Relaxed point defects in AgZn2AlSe4 (I-4)

Each is one defect in a periodic cell, named by the atoms that it adds and removes. Nearby atoms may have rearranged, and its site needn't be the most stable one. Unless it was free, the lattice is the bulk crystal's, which may come from another functional.

One Se vacancy (Ag6Al6Se23Zn12, charge +2), loosely relaxed in r2SCAN:
47
Lattice="2.8655 -8.5965 -5.7605 2.8655 8.5965 -5.7605 8.5965 -2.8655 5.7605" pbc="T T T"
Zn 5.759 -2.782 -8.574
Se 10.053 -1.291 -7.332
Se 7.132 1.361 -7.329
Se 4.359 4.396 -7.302
Se 7.128 -4.336 -7.228
Se 4.357 -1.329 -7.224
Zn 5.679 -5.739 -5.799
Zn 5.817 0.021 -5.836
Ag 2.871 -2.859 -5.731
Ag 8.666 -2.766 -5.73
Ag 3.158 2.907 -5.568
Se 7.069 -7.061 -4.282
Se 4.413 -4.333 -4.255
Se 12.795 -1.408 -4.282
Se 10.086 1.355 -4.306
Se 7.032 4.342 -4.341
Se 4.378 7.144 -4.303
Se 10.123 -4.266 -4.163
Se 7.05 -1.38 -4.225
Se 4.465 1.217 -4.132
Al 5.139 3.312 -3.417
Zn 8.99 -0.469 -3.194
Al 5.716 -8.56 -2.949
Zn 2.866 -5.737 -2.944
Zn 8.593 -5.745 -2.855
Al 5.741 -2.897 -2.878
Al 11.425 2.78 -2.892
Zn 8.519 5.774 -2.908
Al 11.529 -2.829 -2.811
Zn 2.713 -0.045 -2.839
Se 4.282 -1.486 -1.584
Se 9.793 4.044 -1.626
Se 10.003 -7.235 -1.513
Se 7.244 -4.166 -1.515
Se 1.405 1.492 -1.466
Se 10.137 -1.49 -1.367
Ag 5.741 -5.725 -0.077
Zn 2.884 -2.784 -0.087
Ag 11.279 5.569 -0.104
Zn 8.621 -8.598 -0.05
Zn 8.632 -2.881 -0.001
Ag 5.503 -0.291 0.298
Zn 8.958 3.186 0.412
Se 9.876 -4.32 1.531
Se 7.324 -1.512 1.543
Se 10.016 1.429 1.589
Al 8.58 -0.002 2.929

One Se vacancy (Ag6Al6Se23Zn12, charge -2), relaxed in r2SCAN:
47
Lattice="2.8655 -8.5965 -5.7605 2.8655 8.5965 -5.7605 8.5965 -2.8655 5.7605" pbc="T T T"
Zn 5.862 -3.008 -8.609
Zn 5.764 2.859 -8.604
Se 4.384 -1.423 -7.3
Se 10.075 -1.36 -7.25
Se 4.431 4.489 -7.255
Se 7.146 1.307 -7.228
Zn 5.815 -5.795 -5.739
Ag 8.597 -2.951 -5.74
Ag 2.866 -2.889 -5.738
Zn 5.657 -0.068 -5.732
Zn 11.419 -0.019 -5.685
Ag 8.626 2.878 -5.698
Se 7.178 -7.242 -4.305
Se 4.249 1.373 -4.346
Se 4.461 -4.351 -4.217
Se 10.175 -4.37 -4.197
Se 7.092 -1.383 -4.243
Se 12.798 -1.411 -4.184
Se 7.057 4.395 -4.244
Se 4.397 7.145 -4.222
Se 10.094 1.354 -4.127
Zn 7.758 0.853 -3.113
Al 5.942 2.538 -2.982
Al 5.771 -8.587 -2.869
Zn 8.599 -5.739 -2.896
Al 5.774 -2.822 -2.857
Zn 2.868 -0.021 -2.872
Al 11.436 -2.887 -2.791
Al 11.411 2.862 -2.818
Se 9.939 -1.534 -1.568
Se 9.976 -7.309 -1.477
Se 7.214 -4.2 -1.499
Se 4.429 3.985 -1.549
Se 9.803 4.007 -1.452
Se 4.466 -1.334 -1.444
Se 1.439 1.47 -1.444
Ag 6.411 0.777 -0.686
Ag 11.376 0.066 -0.137
Zn 8.653 -2.808 0.018
Zn 2.986 -2.712 0.01
Zn 8.196 2.394 0.02
Ag 11.307 5.608 -0.04
Se 7.219 -1.413 1.465
Se 9.899 -4.286 1.569
Se 9.947 1.444 1.597
Zn 5.801 -2.893 2.863
Al 8.601 -0.053 2.898

One Se vacancy (Ag6Al6Se23Zn12, charge +1, atomic moments summing to 0.5 μB), relaxed in r2SCAN:
47
Lattice="2.8655 -8.5965 -5.7605 2.8655 8.5965 -5.7605 8.5965 -2.8655 5.7605" pbc="T T T"
Zn 5.831 -2.855 -8.556
Se 4.386 -1.354 -7.253
Se 10.076 -1.284 -7.325
Se 7.119 1.349 -7.306
Se 4.366 4.395 -7.342
Se 7.185 -4.362 -7.165
Zn 5.692 -5.718 -5.819
Zn 5.753 0.039 -5.8
Ag 2.885 -2.843 -5.735
Ag 8.675 -2.749 -5.723
Ag 3.132 2.873 -5.618
Se 7.067 -7.052 -4.269
Se 4.412 -4.338 -4.257
Se 12.797 -1.416 -4.272
Se 10.07 1.359 -4.297
Se 7.084 4.345 -4.277
Se 4.407 7.156 -4.278
Se 10.139 -4.266 -4.172
Se 7.034 -1.39 -4.226
Se 4.489 1.202 -4.08
Al 4.885 3.544 -3.644
Zn 8.978 -0.487 -3.211
Al 5.726 -8.549 -2.926
Zn 2.877 -5.74 -2.941
Zn 8.617 -5.747 -2.863
Al 5.731 -2.9 -2.871
Zn 2.751 -0.039 -2.882
Al 11.433 2.782 -2.896
Al 11.539 -2.85 -2.805
Se 4.249 -1.531 -1.571
Se 9.831 4.059 -1.607
Se 9.999 -7.239 -1.49
Se 7.239 -4.186 -1.527
Se 1.416 1.488 -1.476
Se 10.121 -1.513 -1.387
Ag 5.71 -5.703 -0.065
Ag 11.316 5.575 -0.077
Zn 8.609 -8.598 -0.021
Zn 2.903 -2.857 -0.026
Zn 8.606 -2.884 -0.008
Ag 5.468 -0.292 0.279
Zn 8.992 3.187 0.424
Se 9.863 -4.311 1.514
Se 7.32 -1.482 1.527
Se 10.002 1.411 1.597
Zn 5.678 -2.818 2.828
Al 8.576 0.002 2.937

One Se vacancy (Ag6Al6Se23Zn12, charge -1, atomic moments summing to 0.5 μB), loosely relaxed in r2SCAN:
47
Lattice="2.8655 -8.5965 -5.7605 2.8655 8.5965 -5.7605 8.5965 -2.8655 5.7605" pbc="T T T"
Zn 5.839 -2.949 -8.592
Zn 5.735 2.865 -8.635
Se 4.328 -1.356 -7.306
Se 10.068 -1.35 -7.272
Se 7.148 1.31 -7.304
Se 4.398 4.452 -7.258
Ag 8.568 -2.913 -5.791
Zn 5.685 -0.037 -5.779
Zn 5.778 -5.793 -5.739
Zn 11.393 0.003 -5.707
Se 7.199 -7.242 -4.369
Se 7.048 -1.413 -4.265
Se 4.336 1.358 -4.291
Se 4.425 -4.35 -4.244
Se 10.114 -4.327 -4.203
Se 12.767 -1.398 -4.218
Se 7.056 4.261 -4.17
Se 4.423 7.105 -4.24
Se 10.048 1.376 -4.146
Al 5.79 -8.594 -2.922
Zn 8.569 -5.76 -2.905
Al 5.72 -2.849 -2.854
Al 11.394 -2.828 -2.828
Zn 2.876 -0.048 -2.848
Zn 8.152 0.315 -2.817
Al 5.92 2.515 -2.828
Al 11.412 2.859 -2.826
Se 9.872 -1.44 -1.561
Se 9.962 -7.286 -1.482
Se 7.212 -4.196 -1.52
Se 1.427 1.477 -1.475
Se 4.374 4.015 -1.529
Se 9.836 4.066 -1.462
Se 4.43 -1.397 -1.419
Ag 6.573 0.905 -0.76
Ag 11.422 0.032 -0.061
Ag 5.734 -5.721 -0.007
Ag 11.443 -5.719 0.02
Zn 2.982 -2.822 0.021
Zn 8.589 -2.798 0.016
Ag 11.358 5.626 -0.002
Zn 8.37 2.606 0.07
Se 7.172 -1.355 1.414
Se 9.869 -4.26 1.556
Se 9.951 1.45 1.604
Zn 5.759 -2.879 2.844
Al 8.569 -0.045 2.894

One Se vacancy (Ag6Al6Se23Zn12, charge -3, atomic moments summing to 0.5 μB), loosely relaxed in r2SCAN:
47
Lattice="2.8655 -8.5965 -5.7605 2.8655 8.5965 -5.7605 8.5965 -2.8655 5.7605" pbc="T T T"
Zn 5.788 -2.922 -8.564
Zn 5.747 2.832 -8.591
Se 7.187 -4.471 -7.287
Se 4.342 -1.35 -7.275
Se 10.092 -1.35 -7.243
Se 7.153 1.306 -7.206
Se 4.434 4.476 -7.246
Zn 5.8 -5.741 -5.746
Ag 2.865 -2.889 -5.744
Ag 8.606 -2.927 -5.7
Zn 5.679 -0.059 -5.689
Ag 8.607 2.893 -5.646
Se 4.232 1.39 -4.381
Se 7.148 -7.218 -4.3
Se 10.216 -4.409 -4.254
Se 4.42 -4.362 -4.199
Se 7.07 -1.4 -4.215
Se 12.815 -1.437 -4.203
Se 10.196 1.372 -4.196
Se 7.017 4.328 -4.153
Se 4.407 7.149 -4.209
Zn 7.842 0.904 -2.989
Al 5.776 -8.581 -2.855
Zn 8.621 -5.729 -2.937
Al 5.762 -2.846 -2.859
Zn 2.924 -0.01 -2.867
Al 11.462 2.868 -2.859
Al 11.401 -2.886 -2.832
Al 5.823 2.451 -2.795
Se 9.899 -1.535 -1.625
Se 10.022 -7.306 -1.531
Se 7.211 -4.23 -1.504
Se 1.46 1.473 -1.456
Se 9.852 3.997 -1.483
Se 4.447 -1.394 -1.424
Ag 6.252 0.871 -0.735
Ag 11.339 0.042 -0.183
Zn 8.242 2.241 -0.089
Ag 11.344 5.587 -0.062
Zn 8.63 -8.597 0.033
Zn 8.649 -2.809 -0.008
Zn 3 -2.779 0.068
Se 7.222 -1.428 1.458
Se 9.938 -4.251 1.556
Se 9.987 1.451 1.591
Zn 5.797 -2.915 2.863
Al 8.639 -0.061 2.856

One Zn vacancy (Ag6Al6Se24Zn11, charge -2), relaxed in r2SCAN:
47
Lattice="2.8655 -8.5965 -5.7605 2.8655 8.5965 -5.7605 8.5965 -2.8655 5.7605" pbc="T T T"
Zn 5.724 -2.836 -8.64
Al 8.562 0.01 -8.58
Se 7.071 1.338 -7.375
Se 4.373 4.405 -7.368
Se 7.124 -4.417 -7.301
Se 4.306 -1.347 -7.271
Se 10.083 -1.34 -7.282
Ag 8.591 -2.871 -5.773
Zn 5.822 0.012 -5.842
Ag 8.535 2.787 -5.839
Ag 2.929 2.938 -5.825
Zn 5.636 5.718 -5.833
Zn 5.707 -5.65 -5.687
Ag 2.93 -2.92 -5.687
Ag 14.263 -2.794 -5.7
Zn 11.48 -0.088 -5.674
Se 4.418 1.381 -4.283
Se 7.049 4.349 -4.287
Se 4.403 7.129 -4.251
Se 7.061 -7.15 -4.236
Se 4.404 -4.377 -4.157
Se 10.093 -4.372 -4.223
Se 7.086 -1.373 -4.237
Se 10.132 1.436 -4.249
Se 12.79 -1.357 -4.144
Al 5.726 -2.887 -2.94
Al 11.473 -2.853 -2.931
Zn 2.878 0.005 -2.889
Zn 8.641 0.012 -2.899
Al 5.732 2.869 -2.923
Zn 8.573 5.719 -2.886
Zn 8.574 -5.777 -2.848
Al 11.48 2.864 -2.816
Se 9.987 -7.292 -1.47
Se 7.203 -4.191 -1.508
Se 4.277 -1.529 -1.53
Se 9.997 -1.538 -1.508
Se 1.491 1.546 -1.496
Se 7.21 1.55 -1.536
Se 9.973 4.225 -1.502
Zn 8.6 -2.865 -0.007
Ag 5.737 0.005 -0.012
Zn 8.585 2.882 0.009
Se 9.918 -4.248 1.519
Se 7.27 -1.467 1.528
Se 9.919 1.461 1.518
Al 8.597 -0.001 2.915

One Al vacancy (Ag6Al5Se24Zn12, charge -3), relaxed in r2SCAN:
47
Lattice="2.8655 -8.5965 -5.7605 2.8655 8.5965 -5.7605 8.5965 -2.8655 5.7605" pbc="T T T"
Al 8.581 0.014 -8.628
Zn 5.704 2.869 -8.563
Zn 5.804 -2.932 -8.521
Se 7.145 -4.461 -7.332
Se 4.335 -1.324 -7.308
Se 10.076 -1.318 -7.281
Se 7.107 1.316 -7.231
Se 4.33 4.434 -7.229
Zn 5.759 -5.602 -5.827
Ag 2.88 -2.86 -5.771
Ag 8.495 -2.903 -5.837
Zn 11.445 0.011 -5.76
Zn 5.596 0.027 -5.666
Ag 2.911 2.763 -5.707
Ag 8.534 2.963 -5.696
Se 7.035 -7.121 -4.266
Se 10.148 -4.352 -4.307
Se 4.373 -4.348 -4.201
Se 7.071 -1.399 -4.234
Se 12.787 -1.391 -4.235
Se 4.453 1.426 -4.175
Se 10.126 1.388 -4.24
Se 7.003 4.319 -4.174
Se 4.404 7.138 -4.229
Zn 2.923 0.065 -3.011
Zn 8.605 -5.731 -2.944
Al 11.443 -2.9 -2.905
Al 5.725 -2.836 -2.879
Al 11.447 2.857 -2.863
Zn 8.525 0.052 -2.754
Se 7.183 1.594 -1.594
Se 9.997 -7.272 -1.54
Se 7.208 -4.208 -1.542
Se 9.998 -1.561 -1.539
Se 4.25 -1.511 -1.538
Se 1.467 1.531 -1.515
Se 9.987 4.198 -1.522
Ag 5.812 0.067 -0.078
Zn 8.58 2.706 -0.079
Zn 8.594 -2.866 -0.012
Ag 0.008 -0.014 -0.01
Zn 3.011 -2.876 0.079
Se 9.902 -4.277 1.512
Se 7.279 -1.461 1.51
Se 9.956 1.479 1.534
Zn 5.674 -2.924 2.747
Al 8.637 -0.009 2.863

One Al vacancy (Ag6Al5Se24Zn12, charge -2, atomic moments summing to 0.7 μB), relaxed in r2SCAN:
47
Lattice="2.8655 -8.5965 -5.7605 2.8655 8.5965 -5.7605 8.5965 -2.8655 5.7605" pbc="T T T"
Zn 5.773 -2.903 -8.566
Al 8.578 0.007 -8.633
Zn 5.702 2.871 -8.577
Se 7.137 -4.358 -7.264
Se 4.322 -1.327 -7.309
Se 10.082 -1.322 -7.289
Se 7.114 1.329 -7.241
Se 4.334 4.417 -7.224
Zn 5.756 -5.636 -5.826
Ag 2.872 -2.862 -5.764
Ag 8.548 -2.855 -5.768
Zn 5.581 0.064 -5.723
Ag 2.929 2.745 -5.688
Ag 8.525 2.972 -5.696
Se 7.033 -7.126 -4.266
Se 10.154 -4.364 -4.297
Se 7.032 -1.381 -4.262
Se 4.373 -4.356 -4.22
Se 12.787 -1.384 -4.245
Se 10.123 1.396 -4.248
Se 4.406 7.124 -4.24
Se 4.478 1.422 -4.133
Se 6.994 4.312 -4.142
Zn 2.913 0.048 -2.999
Zn 8.595 -5.739 -2.935
Al 5.713 -2.853 -2.885
Al 11.448 -2.889 -2.916
Al 11.453 2.854 -2.856
Zn 8.553 0.037 -2.803
Se 7.181 1.54 -1.582
Se 9.997 -7.266 -1.543
Se 7.202 -4.2 -1.543
Se 10.006 -1.554 -1.535
Se 4.252 -1.518 -1.539
Se 1.477 1.532 -1.522
Se 9.989 4.191 -1.514
Ag 5.792 0.045 -0.053
Zn 8.581 2.709 -0.089
Zn 8.583 -8.581 -0.008
Zn 8.595 -2.868 -0.014
Ag 0.007 -0.008 -0.006
Zn 3.017 -2.894 0.07
Se 9.904 -4.276 1.514
Se 7.278 -1.46 1.502
Se 9.963 1.462 1.519
Zn 5.693 -2.926 2.758
Al 8.629 -0.008 2.867

One interstitial Se atom (Ag6Al6Se25Zn12, charge -2), relaxed in r2SCAN:
49
Lattice="2.8655 -8.5965 -5.7605 2.8655 8.5965 -5.7605 8.5965 -2.8655 5.7605" pbc="T T T"
Zn 5.387 -2.552 -8.816
Zn 5.786 2.862 -8.579
Se 10.095 -1.311 -7.277
Se 7.179 1.34 -7.186
Se 4.356 4.394 -7.23
Se 4.424 -1.222 -7.035
Ag 8.077 -2.763 -6.552
Zn 5.8 -5.658 -5.823
Ag 2.895 -2.905 -5.747
Zn 5.721 5.728 -5.689
Ag 8.617 2.884 -5.627
Zn 5.907 -0.004 -5.546
Ag 2.959 3.087 -5.421
Se 7.181 -1.694 -4.363
Se 10.229 1.311 -4.287
Se 4.38 7.227 -4.274
Se 7.08 -7.08 -4.207
Se 4.425 -4.369 -4.199
Se 4.433 1.353 -4.159
Se 6.984 4.295 -4.171
Se 12.852 -1.399 -4.107
Se 10.302 -4.05 -3.8
Zn 8.878 -0.429 -3.078
Al 5.757 -8.555 -2.861
Zn 8.717 -5.58 -2.878
Al 11.472 2.816 -2.872
Zn 8.559 5.655 -2.854
Al 5.753 -2.896 -2.845
Zn 2.851 -0.022 -2.849
Al 5.729 2.793 -2.638
Al 11.543 -2.705 -2.494
Se 7.33 0.942 -1.992
Se 3.607 4.192 -2.044
Se 10.021 -7.287 -1.505
Se 4.263 -1.564 -1.487
Se 1.412 1.48 -1.486
Se 9.916 4.047 -1.541
Se 7.197 -4.185 -1.427
Se 10.1 -1.369 -1.192
Zn 8.314 2.484 -0.413
Se 6.16 3.428 -0.426
Ag 11.29 5.685 -0.068
Zn 8.726 -8.658 0.022
Ag 5.798 0.052 -0.015
Zn 8.594 -2.833 0.051
Se 9.643 1.616 1.399
Se 9.925 -4.292 1.536
Se 7.229 -1.492 1.573
Al 8.611 0.005 2.867

One interstitial Se atom (Ag6Al6Se25Zn12, charge -1, atomic moments summing to 0.7 μB), relaxed in r2SCAN:
49
Lattice="2.8655 -8.5965 -5.7605 2.8655 8.5965 -5.7605 8.5965 -2.8655 5.7605" pbc="T T T"
Zn 5.446 -2.631 -8.742
Al 8.538 -0.001 -8.558
Zn 5.759 2.874 -8.566
Se 6.719 -4.247 -7.529
Se 10.041 -1.364 -7.227
Se 7.117 1.343 -7.157
Se 4.35 4.435 -7.242
Se 4.339 -1.226 -7.1
Ag 8.557 -3.12 -5.887
Zn 5.727 -5.672 -5.772
Ag 2.856 -2.899 -5.742
Zn 5.708 5.756 -5.683
Zn 5.783 0.029 -5.584
Ag 8.596 2.882 -5.637
Ag 2.961 3.07 -5.504
Se 7.067 -1.641 -4.369
Se 10.238 1.325 -4.328
Se 6.976 -7.145 -4.157
Se 4.378 -4.347 -4.185
Se 12.843 -1.362 -4.159
Se 6.984 4.32 -4.171
Se 4.344 7.191 -4.241
Se 4.38 1.396 -4.137
Se 10.233 -4.07 -3.897
Zn 8.913 -0.483 -3.192
Zn 8.61 -5.611 -2.892
Zn 8.542 5.73 -2.893
Al 5.705 -2.879 -2.828
Zn 2.827 -0.007 -2.825
Al 5.72 2.831 -2.692
Al 11.521 -2.678 -2.604
Se 7.432 1.004 -2.142
Se 9.992 -7.247 -1.551
Se 9.951 4.137 -1.579
Se 4.258 -1.515 -1.457
Se 1.408 1.55 -1.511
Se 7.168 -4.174 -1.436
Se 10.082 -1.379 -1.265
Zn 8.547 2.45 -0.528
Se 6.202 2.966 -0.368
Zn 8.704 -8.643 -0.05
Ag 5.849 0.173 -0.125
Zn 8.578 -2.82 0.026
Ag 11.358 5.719 -0.047
Se 9.725 1.604 1.433
Se 9.918 -4.248 1.524
Se 7.2 -1.439 1.513
Al 8.575 0.025 2.838
Al 8.608 -5.76 2.854

One interstitial Zn atom (Ag6Al6Se24Zn13, charge +2), relaxed in r2SCAN:
49
Lattice="2.8655 -8.5965 -5.7605 2.8655 8.5965 -5.7605 8.5965 -2.8655 5.7605" pbc="T T T"
Zn 5.697 -2.867 -8.689
Zn 5.679 2.866 -8.659
Al 8.409 -0.002 -8.64
Se 7.144 -4.37 -7.345
Se 4.301 -1.378 -7.304
Se 10.027 -1.333 -7.323
Se 7.027 1.332 -7.265
Se 4.33 4.4 -7.307
Zn 5.684 -5.62 -5.915
Zn 5.663 -0.044 -5.777
Ag 8.55 2.815 -5.783
Ag 2.884 2.855 -5.798
Ag 8.512 -2.949 -5.68
Zn 11.421 -0.01 -5.662
Ag 2.903 -2.797 -5.647
Se 4.405 -4.39 -4.264
Se 10.153 -4.346 -4.277
Se 7.039 -1.389 -4.272
Se 12.786 -1.413 -4.265
Se 4.369 1.368 -4.273
Se 7.027 4.299 -4.283
Se 4.368 7.095 -4.292
Se 6.978 -7.093 -4.208
Se 10.081 1.396 -4.248
Zn 8.579 -8.613 -3.099
Zn 8.58 -5.566 -2.892
Al 5.712 -2.862 -2.925
Al 11.46 -2.869 -2.889
Zn 2.89 -0.036 -2.922
Zn 8.559 -0.014 -2.899
Al 5.71 2.818 -2.916
Al 11.439 2.839 -2.889
Zn 8.584 5.498 -2.875
Se 9.987 -1.522 -1.552
Se 9.998 -7.293 -1.549
Se 7.132 -4.206 -1.511
Se 4.25 -1.558 -1.535
Se 1.513 1.47 -1.504
Se 7.174 1.508 -1.523
Se 9.995 4.138 -1.471
Zn 8.674 -2.956 -0.155
Zn 2.856 -2.884 -0.037
Ag 5.721 -0.038 -0.024
Zn 8.573 2.802 -0.01
Ag 11.441 5.727 -0.016
Se 9.867 -4.243 1.515
Se 9.937 1.439 1.482
Se 7.313 -1.549 1.568
Al 8.734 -0.037 2.888

One interstitial Al atom (Ag6Al7Se24Zn12, charge +3), loosely relaxed in r2SCAN:
49
Lattice="2.8655 -8.5965 -5.7605 2.8655 8.5965 -5.7605 8.5965 -2.8655 5.7605" pbc="T T T"
Zn 5.721 -2.839 -8.674
Al 8.368 0.003 -8.622
Zn 5.707 2.882 -8.639
Se 7.189 -4.334 -7.347
Se 4.305 -1.373 -7.291
Se 10.075 -1.286 -7.344
Se 4.356 4.417 -7.303
Se 7.029 1.344 -7.242
Zn 5.688 -5.537 -5.949
Zn 5.658 -0.035 -5.763
Ag 8.557 2.818 -5.781
Ag 2.92 2.874 -5.796
Ag 8.511 -2.936 -5.647
Ag 2.946 -2.738 -5.565
Zn 11.447 0.012 -5.574
Se 10.196 -4.305 -4.292
Se 7.062 -1.356 -4.263
Se 4.372 1.376 -4.262
Se 7.028 4.296 -4.288
Se 4.375 7.111 -4.295
Se 4.438 -4.386 -4.246
Se 12.828 -1.402 -4.246
Se 10.08 1.424 -4.23
Se 7.04 -7.11 -4.142
Al 8.601 -8.588 -3.054
Zn 8.609 -5.426 -2.893
Al 5.733 -2.827 -2.924
Al 11.485 -2.842 -2.871
Zn 2.918 -0.022 -2.899
Zn 8.57 0.007 -2.871
Al 5.721 2.814 -2.912
Al 11.455 2.848 -2.872
Zn 8.572 5.414 -2.85
Se 9.987 -7.281 -1.579
Se 7.124 -4.181 -1.487
Se 4.267 -1.547 -1.521
Se 10.01 -1.494 -1.541
Se 1.547 1.487 -1.475
Se 7.182 1.52 -1.5
Se 10.021 4.144 -1.443
Zn 8.733 -2.978 -0.191
Ag 11.458 -11.441 -0.013
Zn 2.867 -2.867 -0.028
Ag 5.722 -0.026 -0.019
Zn 8.595 2.796 0.001
Se 9.861 -4.201 1.543
Se 9.979 1.459 1.49
Se 7.282 -1.495 1.642
Al 8.811 -0.008 2.906

One interstitial Al atom (Ag6Al7Se24Zn12, charge +2, atomic moments summing to 0.6 μB), loosely relaxed in r2SCAN:
49
Lattice="2.8655 -8.5965 -5.7605 2.8655 8.5965 -5.7605 8.5965 -2.8655 5.7605" pbc="T T T"
Zn 5.736 -2.845 -8.674
Al 8.41 0.033 -8.635
Zn 5.7 2.888 -8.635
Se 7.149 -4.353 -7.323
Se 4.33 -1.356 -7.307
Se 10.028 -1.32 -7.277
Se 4.343 4.407 -7.274
Se 7.047 1.355 -7.238
Zn 5.655 -5.555 -5.872
Zn 5.673 -0.025 -5.76
Ag 8.574 2.849 -5.769
Ag 2.895 2.852 -5.78
Ag 8.517 -2.93 -5.663
Ag 2.925 -2.778 -5.681
Zn 11.447 0.011 -5.62
Se 10.179 -4.324 -4.277
Se 12.822 -1.397 -4.254
Se 4.381 1.378 -4.25
Se 7.03 4.31 -4.267
Se 4.383 7.13 -4.286
Se 6.936 -7.005 -4.199
Se 4.379 -4.329 -4.232
Se 7.048 -1.368 -4.246
Se 10.092 1.413 -4.228
Al 8.583 -8.612 -3.109
Zn 8.589 -5.506 -2.895
Al 11.485 -2.85 -2.886
Al 5.723 -2.837 -2.894
Zn 2.917 -0.024 -2.88
Zn 8.577 -0.008 -2.869
Al 5.714 2.832 -2.892
Al 11.468 2.846 -2.873
Zn 8.596 5.503 -2.875
Se 10.009 -7.28 -1.56
Se 7.159 -4.178 -1.49
Se 4.276 -1.536 -1.489
Se 10.013 -1.522 -1.543
Se 1.536 1.506 -1.492
Se 7.186 1.524 -1.503
Se 10.016 4.158 -1.47
Zn 8.742 -2.977 -0.116
Zn 2.866 -2.863 -0.014
Ag 5.735 -0.002 0.011
Zn 8.595 2.821 -0.011
Se 9.93 -4.265 1.544
Se 9.969 1.473 1.487
Se 7.399 -1.588 1.562
Al 8.783 -0.03 2.869
Ag 8.597 -2.844 5.734

Se in place of one Ag atom (Ag5Al6Se25Zn12, charge +3), loosely relaxed in r2SCAN:
48
Lattice="2.8655 -8.5965 -5.7605 2.8655 8.5965 -5.7605 8.5965 -2.8655 5.7605" pbc="T T T"
Zn 5.632 -2.921 -8.593
Se 7.047 -4.457 -7.289
Se 4.353 -1.307 -7.302
Se 9.99 -1.344 -7.272
Se 7.101 1.336 -7.286
Se 4.351 4.353 -7.272
Ag 8.5 -2.91 -5.793
Ag 2.869 2.829 -5.768
Zn 5.722 0.006 -5.742
Ag 8.572 2.872 -5.75
Zn 5.781 -5.681 -5.605
Se 7.111 -7.153 -4.255
Se 10.074 -4.326 -4.26
Se 7.069 -1.381 -4.259
Se 12.72 -1.337 -4.299
Se 4.436 7.038 -4.3
Se 4.387 -4.285 -4.246
Se 4.388 1.391 -4.227
Se 10.14 1.411 -4.216
Se 7.052 4.362 -4.203
Al 5.738 -8.532 -2.875
Zn 2.942 -5.688 -2.873
Zn 8.57 -5.71 -2.865
Al 5.778 -2.858 -2.879
Al 11.411 -2.926 -2.868
Zn 2.968 -0.121 -2.931
Zn 8.602 -0.035 -2.903
Al 5.714 2.854 -2.866
Se 7.296 1.598 -1.561
Se 9.98 -7.231 -1.508
Se 7.2 -4.208 -1.497
Se 4.347 -1.507 -1.489
Se 10.006 -1.531 -1.539
Se 1.483 1.519 -1.468
Se 9.977 4.178 -1.467
Zn 8.497 -8.507 -0.109
Zn 2.984 -2.943 -0.127
Ag 11.472 -5.691 -0.029
Zn 8.613 -2.876 -0.038
Ag 5.854 0.069 -0.046
Zn 8.52 2.791 0.156
Se 9.942 -4.235 1.513
Se 7.268 -1.498 1.503
Se 9.93 1.394 1.54
Al 8.707 -5.765 2.84
Zn 5.671 -2.75 2.841
Al 8.487 0.014 2.865
Se 8.603 -2.867 5.7

Se in place of one Ag atom (Ag5Al6Se25Zn12, charge +1), loosely relaxed in r2SCAN:
48
Lattice="2.8655 -8.5965 -5.7605 2.8655 8.5965 -5.7605 8.5965 -2.8655 5.7605" pbc="T T T"
Zn 5.605 -2.969 -8.619
Se 7.122 -4.384 -7.29
Se 10.086 -1.355 -7.307
Se 4.343 -1.331 -7.297
Se 4.288 4.406 -7.283
Se 7.123 1.336 -7.242
Ag 8.607 -2.847 -5.77
Zn 5.773 -5.686 -5.72
Zn 5.717 0.002 -5.746
Se 3.319 -8.125 -5.233
Se 10.129 -4.377 -4.301
Se 7.039 -1.415 -4.266
Se 10.135 1.334 -4.265
Se 7.001 4.335 -4.262
Se 7.073 -7.127 -4.25
Se 4.39 -4.328 -4.247
Se 12.746 -1.313 -4.164
Se 4.346 1.363 -4.248
Se 4.437 7.062 -4.178
Zn 8.6 -5.725 -2.9
Al 11.403 -2.952 -2.88
Al 5.736 -2.878 -2.882
Zn 2.866 -0.123 -2.941
Zn 8.56 -0.023 -2.918
Al 5.692 2.837 -2.901
Al 11.401 2.869 -2.901
Zn 8.602 5.65 -2.893
Al 5.758 -8.549 -2.84
Zn 2.923 -5.664 -2.797
Se 9.979 -1.552 -1.56
Se 7.186 1.521 -1.562
Se 1.537 1.582 -1.578
Se 9.999 -7.262 -1.536
Se 7.206 -4.211 -1.528
Se 4.27 -1.541 -1.515
Se 10.023 4.221 -1.525
Zn 8.569 -8.578 -0.095
Zn 2.873 -2.913 -0.091
Zn 8.611 2.87 -0.107
Ag 5.749 -5.713 0.035
Ag 11.47 -5.73 -0.022
Zn 8.598 -2.869 -0.027
Ag 5.745 0.016 -0.015
Ag 11.441 -0.031 -0.026
Se 9.897 -4.294 1.478
Se 7.229 -1.514 1.482
Se 9.873 1.426 1.472
Al 8.513 -0.023 2.82

Se in place of one Ag atom (Ag5Al6Se25Zn12, charge +2, atomic moments summing to 0.7 μB), loosely relaxed in r2SCAN:
48
Lattice="2.8655 -8.5965 -5.7605 2.8655 8.5965 -5.7605 8.5965 -2.8655 5.7605" pbc="T T T"
Zn 5.707 -2.864 -8.615
Al 8.597 0.001 -8.614
Se 7.063 -4.454 -7.275
Se 4.348 -1.34 -7.257
Se 4.358 4.376 -7.263
Se 10.038 -1.365 -7.249
Se 7.139 1.318 -7.238
Ag 8.524 -2.912 -5.777
Zn 11.406 0.023 -5.784
Ag 2.87 2.851 -5.753
Zn 5.738 -0.014 -5.74
Zn 5.793 -5.713 -5.617
Se 7.098 -7.181 -4.232
Se 4.4 -4.323 -4.229
Se 10.094 -4.331 -4.23
Se 7.072 -1.397 -4.235
Se 12.743 -1.331 -4.175
Se 4.404 1.386 -4.238
Se 10.124 1.413 -4.234
Se 7.01 4.362 -4.24
Se 4.403 7.098 -4.243
Zn 2.986 -0.142 -2.957
Zn 8.59 -5.759 -2.862
Al 5.773 -2.881 -2.866
Zn 8.61 -0.029 -2.891
Al 5.718 2.857 -2.864
Zn 2.96 -5.716 -2.817
Al 11.437 -2.925 -2.829
Se 1.538 1.539 -1.565
Se 9.947 4.158 -1.58
Se 9.986 -7.29 -1.501
Se 7.224 -4.221 -1.506
Se 4.324 -1.537 -1.487
Se 10.005 -1.531 -1.514
Se 7.28 1.589 -1.548
Ag 5.816 0.06 -0.056
Ag 11.466 -5.754 -0.02
Ag 5.715 -5.688 0.023
Zn 8.602 -2.867 -0.025
Zn 2.876 -2.848 -0.047
Zn 8.543 2.837 0.115
Se 9.944 -4.256 1.495
Se 7.267 -1.484 1.495
Se 9.944 1.46 1.525
Al 8.697 -5.783 2.828
Zn 5.654 -2.786 2.804
Al 8.541 0.026 2.834
Se 8.35 -2.605 5.376
